Relaxed surfaces of Hg2Rh4Mg5 (R-3m)

Miller indices refer to the conventional cell with roughly a = 4.5 Å, c = 61.2 Å. A slab's termination, or an adsorbate's site, needn't be the most stable one. Unless it was free, the lattice is the bulk crystal's, which may come from another functional.

A (0001) slab (8 Hg, 20 Mg and 16 Rh atoms), relaxed in RPBE:
44
Lattice="4.5801 0 0 0 7.9329 0 0 0 34.9403" pbc="T T F"
Hg 0 0.035 7.247
Mg 0 2.764 8.262
Mg 2.29 6.465 8.27
Rh 2.29 1.266 9.004
Rh 0 5.319 9.2
Mg 2.29 3.921 9.872
Mg 0 0.019 10.037
Rh 0 2.661 10.987
Rh 2.29 6.586 11.013
Mg 2.29 1.31 11.683
Mg 0 5.292 11.796
Hg 2.29 3.944 12.797
Hg 0 0.015 12.877
Mg 0 2.656 13.859
Mg 2.29 6.596 13.861
Rh 2.29 1.317 14.576
Rh 0 5.291 14.608
Mg 2.29 3.962 15.736
Mg 0 0.004 15.762
Rh 0 2.648 16.469
Rh 2.29 6.608 16.476
Hg 2.29 1.322 17.47
Hg 0 5.289 17.47
Rh 2.29 3.969 18.464
Rh 0 7.929 18.471
Mg 0 2.641 19.178
Mg 2.29 6.616 19.204
Rh 0 5.286 20.332
Rh 2.29 1.327 20.365
Mg 2.29 3.981 21.079
Mg 0 7.922 21.081
Hg 0 2.629 22.063
Hg 2.29 6.633 22.143
Mg 0 5.285 23.145
Mg 2.29 1.334 23.257
Rh 2.29 3.991 23.928
Rh 0 7.917 23.953
Mg 0 2.626 24.903
Mg 2.29 6.656 25.068
Rh 0 5.258 25.74
Rh 2.29 1.378 25.936
Mg 2.29 4.112 26.67
Mg 0 7.813 26.679
Hg 0 2.609 27.693

A (0001) slab with Cl added as an adsorbate (1 Cl, 16 Hg, 40 Mg and 32 Rh atoms), relaxed in RPBE with the first 74 atoms held:
89
Lattice="4.5801 7.9329 0 -4.5801 7.9329 0 0 0 34.9403" pbc="T T F"
Hg 0 0.035 5.997
Hg 0 7.968 5.997
Mg 0 2.764 7.012
Mg -2.29 6.465 7.02
Mg 2.29 6.465 7.02
Mg 0 10.697 7.012
Rh -2.29 9.199 7.754
Rh 2.29 9.199 7.754
Rh 0 5.319 7.95
Rh 0 13.252 7.95
Mg -2.29 11.854 8.622
Mg 2.29 11.854 8.622
Mg 0 0.019 8.787
Mg 0 7.952 8.787
Rh 0 2.661 9.737
Rh 0 10.594 9.737
Rh -2.29 6.586 9.763
Rh 2.29 6.586 9.763
Mg -2.29 9.243 10.433
Mg 2.29 9.243 10.433
Mg 0 5.292 10.546
Mg 0 13.225 10.546
Hg -2.29 11.877 11.547
Hg 2.29 11.877 11.547
Hg 0 0.015 11.627
Hg 0 7.948 11.627
Mg 0 2.656 12.609
Mg -2.29 6.596 12.611
Mg 2.29 6.596 12.611
Mg 0 10.588 12.609
Rh -2.29 9.25 13.326
Rh 2.29 9.25 13.326
Rh 0 5.291 13.358
Rh 0 13.224 13.358
Mg 0 0.004 14.512
Mg 0 7.937 14.512
Mg -2.29 11.894 14.486
Mg 2.29 11.894 14.486
Rh 0 2.648 15.219
Rh -2.29 6.608 15.226
Rh 2.29 6.608 15.226
Rh 0 10.581 15.219
Hg 0 5.289 16.22
Hg -2.29 9.255 16.22
Hg 2.29 9.255 16.22
Hg 0 13.222 16.22
Rh -2.29 3.969 17.214
Rh 2.29 3.969 17.214
Rh 0 7.929 17.221
Rh 0 15.862 17.221
Mg 0 2.641 17.928
Mg 0 10.574 17.928
Mg -2.29 6.616 17.954
Mg 2.29 6.616 17.954
Rh 0 5.286 19.082
Rh -2.29 9.26 19.115
Rh 2.29 9.26 19.115
Rh 0 13.219 19.082
Mg -2.29 3.981 19.829
Mg 2.29 3.981 19.829
Mg 0 7.922 19.831
Mg 0 15.855 19.831
Hg 0 2.629 20.813
Hg 0 10.562 20.813
Hg -2.29 6.633 20.893
Hg 2.29 6.633 20.893
Mg 0 5.285 21.895
Mg 0 13.218 21.895
Mg -2.29 9.267 22.007
Mg 2.29 9.267 22.007
Rh -2.29 3.991 22.678
Rh 2.29 3.991 22.678
Rh 0 7.917 22.703
Rh 0 15.849 22.703
Mg -0.015 10.522 23.648
Mg -0.004 2.626 23.696
Mg -2.323 6.648 23.819
Mg 2.266 6.633 23.773
Rh -0.133 5.229 24.497
Rh -0.052 13.112 24.486
Rh -2.32 9.319 24.715
Rh 2.291 9.287 24.665
Mg 2.232 11.969 25.411
Mg -0.021 15.581 25.401
Mg 2.176 4.132 25.461
Mg -0.002 7.85 25.477
Hg -0.13 10.619 26.41
Hg -0.1 2.236 26.56
Cl 0.647 5.817 26.882

A (0001) slab with Cl added as an adsorbate (1 Cl, 16 Hg, 40 Mg and 32 Rh atoms), relaxed in RPBE with the first 74 atoms held:
89
Lattice="4.5801 7.9329 0 -4.5801 7.9329 0 0 0 34.9403" pbc="T T F"
Hg 0 0.035 5.997
Hg 0 7.968 5.997
Mg 0 2.764 7.012
Mg -2.29 6.465 7.02
Mg 2.29 6.465 7.02
Mg 0 10.697 7.012
Rh -2.29 9.199 7.754
Rh 2.29 9.199 7.754
Rh 0 5.319 7.95
Rh 0 13.252 7.95
Mg -2.29 11.854 8.622
Mg 2.29 11.854 8.622
Mg 0 0.019 8.787
Mg 0 7.952 8.787
Rh 0 2.661 9.737
Rh 0 10.594 9.737
Rh -2.29 6.586 9.763
Rh 2.29 6.586 9.763
Mg -2.29 9.243 10.433
Mg 2.29 9.243 10.433
Mg 0 5.292 10.546
Mg 0 13.225 10.546
Hg -2.29 11.877 11.547
Hg 2.29 11.877 11.547
Hg 0 0.015 11.627
Hg 0 7.948 11.627
Mg 0 2.656 12.609
Mg -2.29 6.596 12.611
Mg 2.29 6.596 12.611
Mg 0 10.588 12.609
Rh -2.29 9.25 13.326
Rh 2.29 9.25 13.326
Rh 0 5.291 13.358
Rh 0 13.224 13.358
Mg 0 0.004 14.512
Mg 0 7.937 14.512
Mg -2.29 11.894 14.486
Mg 2.29 11.894 14.486
Rh 0 2.648 15.219
Rh -2.29 6.608 15.226
Rh 2.29 6.608 15.226
Rh 0 10.581 15.219
Hg 0 5.289 16.22
Hg -2.29 9.255 16.22
Hg 2.29 9.255 16.22
Hg 0 13.222 16.22
Rh -2.29 3.969 17.214
Rh 2.29 3.969 17.214
Rh 0 7.929 17.221
Rh 0 15.862 17.221
Mg 0 2.641 17.928
Mg 0 10.574 17.928
Mg -2.29 6.616 17.954
Mg 2.29 6.616 17.954
Rh 0 5.286 19.082
Rh -2.29 9.26 19.115
Rh 2.29 9.26 19.115
Rh 0 13.219 19.082
Mg -2.29 3.981 19.829
Mg 2.29 3.981 19.829
Mg 0 7.922 19.831
Mg 0 15.855 19.831
Hg 0 2.629 20.813
Hg 0 10.562 20.813
Hg -2.29 6.633 20.893
Hg 2.29 6.633 20.893
Mg 0 5.285 21.895
Mg 0 13.218 21.895
Mg -2.29 9.267 22.007
Mg 2.29 9.267 22.007
Rh -2.29 3.991 22.678
Rh 2.29 3.991 22.678
Rh 0 7.917 22.703
Rh 0 15.849 22.703
Mg 0 2.63 23.69
Mg 0 10.52 23.65
Mg -2.287 6.639 23.799
Mg 2.287 6.639 23.799
Rh 0 5.24 24.515
Rh 0 13.109 24.496
Rh -2.31 9.304 24.686
Rh 2.31 9.304 24.686
Mg -2.249 4.078 25.423
Mg 2.249 4.078 25.423
Mg 0 15.577 25.404
Mg 0 7.888 25.505
Hg 0 10.673 26.414
Hg 0 2.234 26.549
Cl 0 5.905 26.974

A (0001) slab with Cl added as an adsorbate (1 Cl, 16 Hg, 40 Mg and 32 Rh atoms), relaxed in RPBE with the first 74 atoms held:
89
Lattice="4.5801 7.9329 0 -4.5801 7.9329 0 0 0 34.9403" pbc="T T F"
Hg 0 0.035 5.997
Hg 0 7.968 5.997
Mg 0 2.764 7.012
Mg -2.29 6.465 7.02
Mg 2.29 6.465 7.02
Mg 0 10.697 7.012
Rh -2.29 9.199 7.754
Rh 2.29 9.199 7.754
Rh 0 5.319 7.95
Rh 0 13.252 7.95
Mg -2.29 11.854 8.622
Mg 2.29 11.854 8.622
Mg 0 0.019 8.787
Mg 0 7.952 8.787
Rh 0 2.661 9.737
Rh 0 10.594 9.737
Rh -2.29 6.586 9.763
Rh 2.29 6.586 9.763
Mg -2.29 9.243 10.433
Mg 2.29 9.243 10.433
Mg 0 5.292 10.546
Mg 0 13.225 10.546
Hg -2.29 11.877 11.547
Hg 2.29 11.877 11.547
Hg 0 0.015 11.627
Hg 0 7.948 11.627
Mg 0 2.656 12.609
Mg -2.29 6.596 12.611
Mg 2.29 6.596 12.611
Mg 0 10.588 12.609
Rh -2.29 9.25 13.326
Rh 2.29 9.25 13.326
Rh 0 5.291 13.358
Rh 0 13.224 13.358
Mg 0 0.004 14.512
Mg 0 7.937 14.512
Mg -2.29 11.894 14.486
Mg 2.29 11.894 14.486
Rh 0 2.648 15.219
Rh -2.29 6.608 15.226
Rh 2.29 6.608 15.226
Rh 0 10.581 15.219
Hg 0 5.289 16.22
Hg -2.29 9.255 16.22
Hg 2.29 9.255 16.22
Hg 0 13.222 16.22
Rh -2.29 3.969 17.214
Rh 2.29 3.969 17.214
Rh 0 7.929 17.221
Rh 0 15.862 17.221
Mg 0 2.641 17.928
Mg 0 10.574 17.928
Mg -2.29 6.616 17.954
Mg 2.29 6.616 17.954
Rh 0 5.286 19.082
Rh -2.29 9.26 19.115
Rh 2.29 9.26 19.115
Rh 0 13.219 19.082
Mg -2.29 3.981 19.829
Mg 2.29 3.981 19.829
Mg 0 7.922 19.831
Mg 0 15.855 19.831
Hg 0 2.629 20.813
Hg 0 10.562 20.813
Hg -2.29 6.633 20.893
Hg 2.29 6.633 20.893
Mg 0 5.285 21.895
Mg 0 13.218 21.895
Mg -2.29 9.267 22.007
Mg 2.29 9.267 22.007
Rh -2.29 3.991 22.678
Rh 2.29 3.991 22.678
Rh 0 7.917 22.703
Rh 0 15.849 22.703
Mg 0 10.584 23.628
Mg 0 2.604 23.786
Mg -2.323 6.642 23.814
Mg 2.323 6.642 23.814
Rh 0 5.289 24.523
Rh 0 13.181 24.499
Rh -2.212 9.302 24.577
Rh 2.212 9.302 24.577
Mg -2.264 4.024 25.372
Mg 2.264 4.024 25.372
Mg 0 7.875 25.394
Mg 0 15.8 25.547
Hg 0 10.594 26.435
Hg 0 5.251 27.272
Cl 0 0.929 27.625

A (0001) slab (16 Hg, 40 Mg and 32 Rh atoms), relaxed in RPBE with the first 74 atoms held:
88
Lattice="4.5801 7.9329 0 -4.5801 7.9329 0 0 0 34.9403" pbc="T T F"
Hg 0 0.035 5.997
Hg 0 7.968 5.997
Mg 0 2.764 7.012
Mg -2.29 6.465 7.02
Mg 2.29 6.465 7.02
Mg 0 10.697 7.012
Rh -2.29 9.199 7.754
Rh 2.29 9.199 7.754
Rh 0 5.319 7.95
Rh 0 13.252 7.95
Mg -2.29 11.854 8.622
Mg 2.29 11.854 8.622
Mg 0 0.019 8.787
Mg 0 7.952 8.787
Rh 0 2.661 9.737
Rh 0 10.594 9.737
Rh -2.29 6.586 9.763
Rh 2.29 6.586 9.763
Mg -2.29 9.243 10.433
Mg 2.29 9.243 10.433
Mg 0 5.292 10.546
Mg 0 13.225 10.546
Hg -2.29 11.877 11.547
Hg 2.29 11.877 11.547
Hg 0 0.015 11.627
Hg 0 7.948 11.627
Mg 0 2.656 12.609
Mg -2.29 6.596 12.611
Mg 2.29 6.596 12.611
Mg 0 10.588 12.609
Rh -2.29 9.25 13.326
Rh 2.29 9.25 13.326
Rh 0 5.291 13.358
Rh 0 13.224 13.358
Mg 0 0.004 14.512
Mg 0 7.937 14.512
Mg -2.29 11.894 14.486
Mg 2.29 11.894 14.486
Rh 0 2.648 15.219
Rh -2.29 6.608 15.226
Rh 2.29 6.608 15.226
Rh 0 10.581 15.219
Hg 0 5.289 16.22
Hg -2.29 9.255 16.22
Hg 2.29 9.255 16.22
Hg 0 13.222 16.22
Rh -2.29 3.969 17.214
Rh 2.29 3.969 17.214
Rh 0 7.929 17.221
Rh 0 15.862 17.221
Mg 0 2.641 17.928
Mg 0 10.574 17.928
Mg -2.29 6.616 17.954
Mg 2.29 6.616 17.954
Rh 0 5.286 19.082
Rh -2.29 9.26 19.115
Rh 2.29 9.26 19.115
Rh 0 13.219 19.082
Mg -2.29 3.981 19.829
Mg 2.29 3.981 19.829
Mg 0 7.922 19.831
Mg 0 15.855 19.831
Hg 0 2.629 20.813
Hg 0 10.562 20.813
Hg -2.29 6.633 20.893
Hg 2.29 6.633 20.893
Mg 0 5.285 21.895
Mg 0 13.218 21.895
Mg -2.29 9.267 22.007
Mg 2.29 9.267 22.007
Rh -2.29 3.991 22.678
Rh 2.29 3.991 22.678
Rh 0 7.917 22.703
Rh 0 15.849 22.703
Mg 0 2.627 23.659
Mg 0 10.556 23.658
Mg -2.292 6.655 23.82
Mg 2.292 6.655 23.822
Rh 0 5.264 24.486
Rh 0 13.184 24.495
Rh -2.292 9.309 24.681
Rh 2.292 9.31 24.682
Mg -2.28 4.116 25.423
Mg 2.282 4.114 25.423
Mg 0 7.826 25.431
Mg 0.001 15.744 25.431
Hg 0.005 10.573 26.448
Hg 0.002 2.603 26.452

A (0001) slab (8 Hg, 20 Mg and 16 Rh atoms), relaxed in r2SCAN:
44
Lattice="4.4866 0 0 0 7.7709 0 0 0 34.4857" pbc="T T F"
Hg 0 0.032 7.354
Mg 0 2.73 8.187
Mg 2.243 6.308 8.196
Rh 2.243 1.233 8.939
Rh 0 5.226 9.138
Mg 2.243 3.839 9.797
Mg 0 0.02 10.006
Rh 0 2.611 10.886
Rh 2.243 6.45 10.929
Mg 2.243 1.285 11.583
Mg 0 5.185 11.69
Hg 2.243 3.867 12.661
Hg 0 0.014 12.757
Mg 0 2.602 13.7
Mg 2.243 6.462 13.707
Rh 2.243 1.292 14.408
Rh 0 5.182 14.435
Mg 2.243 3.881 15.535
Mg 0 0.004 15.569
Rh 0 2.595 16.259
Rh 2.243 6.471 16.272
Hg 2.243 1.295 17.243
Hg 0 5.181 17.243
Rh 2.243 3.89 18.214
Rh 0 7.766 18.227
Mg 0 2.586 18.917
Mg 2.243 6.48 18.951
Rh 2.243 1.299 20.077
Rh 0 5.179 20.051
Mg 2.243 3.899 20.779
Mg 0 7.759 20.786
Hg 0 2.577 21.729
Hg 2.243 6.494 21.825
Mg 0 5.176 22.796
Mg 2.243 1.305 22.902
Rh 2.243 3.912 23.557
Rh 0 7.75 23.6
Mg 0 2.571 24.48
Mg 2.243 6.523 24.688
Rh 0 5.136 25.347
Rh 2.243 1.358 25.547
Mg 2.243 4.053 26.29
Mg 0 7.632 26.299
Hg 0 2.559 27.132

A (0001) slab (4 Hg, 10 Mg and 8 Rh atoms), relaxed in r2SCAN with the first 12 atoms held:
22
Lattice="4.4866 0 0 -2.2433 3.8855 0 0 0 33.4266" pbc="T T F"
Mg 2.243 1.295 11.625
Hg 0 0 12.717
Mg 0 2.59 13.702
Rh 2.243 1.295 14.416
Mg 0 0 15.554
Rh 0 2.59 16.265
Hg 2.243 1.295 17.243
Rh 0 0 18.221
Mg 0 2.59 18.932
Rh 2.243 1.295 20.07
Mg 0 0 20.783
Hg 0 2.59 21.769
Hg 0 0 7.282
Mg 0 2.59 8.266
Rh 2.243 1.295 8.919
Mg 0 0 9.973
Rh 0 2.59 10.923
Mg 2.243 1.295 22.805
Rh 0 0 23.58
Mg 0 2.59 24.656
Rh 2.243 1.295 25.332
Mg 0 0 26.21

A (11-20) slab (20 Hg, 50 Mg and 40 Rh atoms), relaxed in r2SCAN:
110
Lattice="7.7709 0 0 2.5903 20.1457 0 0 0 23.3131" pbc="T T F"
Mg 2.529 3.67 6.921
Mg 2.506 8.991 6.944
Mg 7.855 11.154 6.944
Mg 7.833 16.476 6.921
Hg 5.237 4.47 7.006
Mg 7.825 5.683 6.962
Hg 5.181 10.073 7.018
Mg 2.536 14.462 6.962
Hg 5.124 15.676 7.006
Hg 0 0 7.062
Mg 5.143 1.586 7.167
Mg 5.158 7.288 7.182
Mg 5.203 12.858 7.182
Mg 5.219 18.56 7.167
Rh 7.762 2.826 7.34
Rh 2.599 17.32 7.34
Rh 2.471 1.129 7.402
Rh 2.592 6.355 7.362
Rh 7.708 8.357 7.352
Rh 2.653 11.789 7.352
Rh 7.769 13.791 7.362
Rh 7.891 19.017 7.402
Hg 1.249 4.53 9.342
Hg 1.295 10.073 9.348
Hg 9.112 15.616 9.342
Hg 3.885 0 9.436
Rh 6.454 0.969 9.414
Rh 3.787 2.822 9.355
Mg 6.383 3.552 9.401
Mg 3.897 5.583 9.41
Rh 6.469 6.362 9.4
Mg 1.261 7.312 9.439
Rh 3.835 8.278 9.395
Mg 6.414 9.04 9.423
Mg 3.947 11.105 9.423
Rh 6.527 11.868 9.395
Mg 9.1 12.834 9.439
Rh 3.893 13.784 9.4
Mg 6.464 14.563 9.41
Mg 3.978 16.594 9.401
Rh 6.574 17.323 9.355
Rh 3.907 19.177 9.414
Mg 1.206 1.724 9.527
Mg 9.155 18.422 9.527
Hg 0 0 11.657
Rh 2.575 0.968 11.657
Mg 5.145 1.701 11.657
Rh 7.69 2.852 11.657
Mg 2.538 3.554 11.657
Hg 5.143 4.531 11.657
Mg 7.744 5.617 11.657
Rh 2.553 6.346 11.657
Mg 5.145 7.306 11.657
Rh 7.745 8.295 11.657
Mg 2.564 9.021 11.657
Hg 5.181 10.073 11.657
Mg 7.798 11.125 11.657
Rh 2.616 11.851 11.657
Mg 5.216 12.839 11.657
Rh 7.808 13.799 11.657
Mg 2.617 14.529 11.657
Hg 5.219 15.615 11.657
Mg 7.823 16.592 11.657
Rh 2.671 17.294 11.657
Mg 5.216 18.444 11.657
Rh 7.787 19.178 11.657
Mg 1.206 1.724 13.786
Mg 9.155 18.422 13.786
Hg 3.885 0 13.878
Rh 6.454 0.969 13.899
Mg 6.383 3.552 13.912
Mg 3.897 5.583 13.903
Rh 6.469 6.362 13.913
Mg 1.261 7.312 13.874
Rh 3.835 8.278 13.918
Mg 6.414 9.04 13.89
Mg 3.947 11.105 13.89
Rh 6.527 11.868 13.918
Mg 9.1 12.834 13.874
Rh 3.893 13.784 13.913
Mg 6.464 14.563 13.903
Mg 3.978 16.594 13.912
Rh 3.907 19.177 13.899
Rh 3.787 2.822 13.958
Hg 1.249 4.53 13.971
Hg 1.295 10.073 13.965
Hg 9.112 15.616 13.971
Rh 6.574 17.323 13.958
Rh 2.471 1.129 15.912
Rh 7.891 19.017 15.912
Rh 7.762 2.826 15.973
Rh 2.592 6.355 15.951
Rh 7.708 8.357 15.961
Rh 2.653 11.789 15.961
Rh 7.769 13.791 15.951
Rh 2.599 17.32 15.973
Mg 5.143 1.586 16.146
Mg 5.158 7.288 16.131
Mg 5.203 12.858 16.131
Mg 5.219 18.56 16.146
Hg 0 0 16.251
Hg 5.237 4.47 16.307
Hg 5.181 10.073 16.295
Hg 5.124 15.676 16.307
Mg 2.529 3.67 16.393
Mg 7.825 5.683 16.351
Mg 2.506 8.991 16.369
Mg 7.855 11.154 16.369
Mg 2.536 14.462 16.351
Mg 7.833 16.476 16.393

A (1 0 -1 22) slab (20 Hg, 50 Mg and 40 Rh atoms), relaxed in r2SCAN:
110
Lattice="4.4866 0 0 0 34.8959 0 0 0 23.5466" pbc="T T F"
Mg 0 6.451 7.027
Mg 0 15.965 7.007
Mg 0 0.04 7.14
Hg 2.243 4.787 7.131
Mg 0 9.566 7.097
Hg 2.243 14.303 7.139
Mg 0 19.137 7.123
Hg 0 22.175 7.135
Mg 0 31.823 7.08
Mg 0 28.437 7.245
Hg 2.243 30.113 7.228
Mg 0 3.047 7.318
Mg 0 12.557 7.312
Mg 0 25.326 7.31
Rh 2.243 1.594 7.441
Rh 2.243 11.098 7.437
Rh 2.243 7.897 7.514
Rh 2.243 17.376 7.516
Rh 2.243 20.635 7.511
Rh 2.243 23.72 7.474
Rh 2.243 27.047 7.478
Rh 2.243 33.28 7.541
Rh 0 27.036 9.44
Rh 0 30.174 9.44
Mg 2.243 0.089 9.487
Mg 2.243 3.224 9.499
Rh 0 4.803 9.474
Hg 0 7.92 9.467
Mg 2.243 9.592 9.481
Mg 2.243 12.719 9.498
Rh 0 14.293 9.468
Hg 0 17.413 9.451
Mg 2.243 19.07 9.491
Mg 2.243 22.25 9.543
Rh 0 23.734 9.526
Hg 0 33.276 9.537
Rh 0 1.594 9.577
Mg 2.243 6.241 9.613
Rh 0 11.08 9.569
Mg 2.243 15.732 9.623
Rh 0 20.531 9.586
Hg 2.243 25.37 9.598
Mg 2.243 31.62 9.612
Mg 2.243 28.506 9.651
Mg 0 25.457 11.641
Mg 0 3.289 11.667
Rh 2.243 7.958 11.722
Mg 0 12.778 11.653
Rh 2.243 17.434 11.732
Mg 0 22.267 11.669
Rh 2.243 30.169 11.713
Rh 2.243 33.359 11.681
Hg 2.243 1.62 11.771
Rh 2.243 4.772 11.815
Mg 0 6.359 11.778
Hg 2.243 11.103 11.773
Rh 2.243 14.248 11.825
Mg 0 15.847 11.769
Hg 2.243 20.585 11.775
Rh 2.243 26.933 11.833
Hg 0 28.551 11.773
Mg 0 9.428 11.894
Mg 0 18.917 11.879
Rh 2.243 23.743 11.866
Mg 0 31.645 11.905
Mg 0 34.835 11.878
Mg 2.243 6.474 13.924
Mg 2.243 15.964 13.933
Mg 2.243 25.481 13.935
Mg 2.243 28.595 13.896
Hg 2.243 31.732 13.949
Rh 0 1.674 13.96
Mg 2.243 9.487 14.048
Rh 0 11.125 13.977
Mg 2.243 18.981 14.048
Rh 0 20.612 13.97
Hg 0 23.826 14.009
Rh 0 33.367 14.02
Mg 2.243 34.852 14.003
Mg 2.243 3.135 14.055
Hg 0 4.792 14.096
Rh 0 7.913 14.079
Mg 2.243 12.614 14.065
Hg 0 14.285 14.08
Rh 0 17.402 14.072
Mg 2.243 22.117 14.06
Rh 0 26.928 14.106
Rh 0 30.065 14.106
Rh 2.243 1.571 16.036
Rh 2.243 4.829 16.03
Rh 2.243 14.308 16.033
Rh 2.243 23.822 16.005
Rh 2.243 11.107 16.109
Rh 2.243 20.612 16.106
Rh 2.243 30.054 16.068
Rh 2.243 33.382 16.073
Mg 0 9.648 16.235
Mg 0 19.158 16.229
Mg 0 31.775 16.237
Hg 2.243 26.989 16.318
Mg 0 28.665 16.301
Hg 0 0.03 16.411
Mg 0 3.068 16.424
Hg 2.243 7.903 16.408
Mg 0 12.64 16.45
Hg 2.243 17.418 16.416
Mg 0 22.166 16.407
Mg 0 6.241 16.54
Mg 0 15.755 16.519
Mg 0 25.279 16.466

A (11-23) slab (20 Hg, 50 Mg and 40 Rh atoms), relaxed in r2SCAN with the first 41 atoms held:
110
Lattice="7.7709 0 0 -1.2952 20.2702 0 0 0 25.3784" pbc="T T F"
Hg 5.181 15.027 10.627
Mg 0 16.007 10.736
Rh 2.59 16.716 10.815
Mg 5.181 17.847 10.941
Rh 0 18.553 11.02
Hg 2.59 19.525 11.128
Rh 6.476 0.228 11.236
Mg 1.295 0.934 11.315
Rh 3.885 2.065 11.441
Mg 6.476 2.774 11.52
Hg 1.295 3.754 11.629
Mg 3.885 4.838 11.75
Rh 6.476 5.578 11.832
Mg 1.295 6.516 11.937
Rh 3.885 7.484 12.044
Mg 6.476 8.214 12.126
Hg 1.295 9.266 12.243
Mg 3.885 10.319 12.36
Rh 6.476 11.049 12.441
Mg 1.295 12.016 12.549
Rh 3.885 12.955 12.654
Mg 6.476 13.694 12.736
Hg 1.295 14.779 12.857
Mg 3.885 15.758 12.966
Rh 6.476 16.467 13.045
Mg 1.295 17.599 13.171
Rh 3.885 18.305 13.249
Hg 6.476 19.277 13.358
Mg 5.181 0.685 13.544
Rh 1.295 20.249 13.466
Rh 0 1.817 13.67
Mg 2.59 2.526 13.749
Hg 5.181 3.505 13.858
Mg 0 4.59 13.979
Rh 2.59 5.329 14.062
Mg 5.181 6.268 14.166
Rh 0 7.236 14.274
Mg 2.59 7.965 14.355
Hg 5.181 9.018 14.472
Mg 0 10.071 14.59
Rh 2.59 10.8 14.671
Hg -0.197 3.721 7.02
Mg 3.966 5.606 7.25
Mg 6.378 8.753 7.446
Mg 1.251 6.928 7.544
Rh 6.452 6.134 7.641
Hg 1.302 9.748 7.626
Mg 3.954 10.897 7.67
Rh 3.779 8.118 7.791
Mg 1.277 12.493 8.101
Mg 6.359 14.12 8.078
Rh 6.515 11.431 8.164
Hg 1.2 15.285 8.286
Mg 3.886 16.147 8.298
Rh 3.818 13.443 8.403
Rh 6.432 16.87 8.732
Mg 1.257 18.103 8.704
Hg 6.432 19.695 8.742
Rh 3.89 18.645 8.917
Rh 2.473 0.471 9.131
Mg 5.113 1.052 9.075
Mg 2.439 3.061 9.091
Rh -0.089 2.173 9.265
Hg 5.143 3.923 9.287
Mg 0.026 5.045 9.557
Rh 2.611 5.779 9.575
Mg 5.139 6.76 9.777
Rh -0.055 7.723 9.814
Mg 2.513 8.466 9.933
Hg 5.155 9.522 9.961
Mg 0.041 10.524 10.141
Rh 2.613 11.298 10.198
Mg 5.181 12.256 10.342
Rh -0.031 13.196 10.409
Mg 2.536 13.968 10.529
Mg 5.175 11.769 14.755
Rh -0.032 12.723 14.903
Mg 2.548 13.484 14.963
Hg 5.186 14.527 15.146
Mg 0.063 15.517 15.183
Rh 2.663 16.228 15.326
Mg 5.264 17.359 15.314
Rh 0.056 18.082 15.475
Hg 2.643 19.057 15.549
Mg 1.338 0.507 15.64
Rh 5.245 20.068 15.696
Rh 3.886 1.626 15.949
Rh 6.532 5.135 16.131
Mg 6.374 2.367 16.174
Hg 1.168 3.318 16.3
Mg 3.948 4.393 16.341
Rh 3.877 7.092 16.344
Mg 1.322 6.072 16.381
Rh 6.509 10.496 16.718
Mg 6.422 7.71 16.787
Hg 1.304 8.781 16.818
Rh 3.842 12.475 16.916
Mg 3.959 9.816 17.019
Mg 1.291 11.533 16.993
Rh 6.461 15.877 17.321
Mg 6.376 13.076 17.407
Hg 1.206 14.278 17.453
Rh 3.938 17.646 17.48
Mg 1.306 17.104 17.644
Mg 3.908 15.079 17.675
Rh 1.204 19.76 17.724
Rh 0.16 1.012 17.835
Mg 5.144 0.045 17.935
Hg 6.462 18.582 17.921
Mg 2.643 1.959 18.214
